Trigonal Rb3La2P3 from first principles

Rb3La2P3 was modelled from Rb3Y2P3 (R-3m; itself a randomly generated crystal) by replacing Y by La.

PBEsol: plane-wave DFT (VASP), gave the structure
PET-OMAD-S: machine-learned potential, relaxed for itself
r2SCAN: meta-GGA DFT (Quantum ESPRESSO), at the PBEsol geometry

Computing times, on virtual CPUs of a shared server
Method | k-points | One run
PBEsol (VASP) | 5×5×5 | not given
r2SCAN (Quantum ESPRESSO) | 5×5×5 | 6 min on 4 CPUs
PET-OMAD-S | n/a | under 1 s on 1 CPU
One run is the wall time to compute the 8-atom cell from scratch, at fixed geometry with those k-points, plus any analysis of its bands, orbitals and charges, which differs between methods.

A machine-learned potential finds that this structure, once disturbed, distorts and gains at least 289 meV per atom. The formation energy's elemental references include orthorhombic P.

Property | PBEsol | PET-OMAD-S | r2SCAN
Band gap (eV) | 0.00 | n/a | 0.11
Formation energy (eV/atom) | −0.397 | −0.452 | n/a
Volume per atom (Å³) | 43.46 | 43.95 | n/a

It has no band gap in PBEsol. Local-orbital revPBE in the program SIESTA disagrees on the volume per atom, giving 47.96 Å³. PBEsol in the program GPAW has no result, as it didn't converge within the allowed steps.

At 0 K, PET-OMAD-S finds almost no stiffness against one strain.

The crystal is trigonal (R-3m). Its primitive cell in fractional coordinates:
a, b, c = 7.173, 7.173, 7.173 Å; α, β, γ = 77.98°, 77.98°, 77.98°
P 0 0.5 0
P 0.5 0 0
P 0 0 0.5
Rb 0.5 0.5 0
Rb 0 0.5 0.5
Rb 0.5 0 0.5
La 0.1095 0.1095 0.1095
La 0.8905 0.8905 0.8905

Rb has 4 P at 3.59 Å.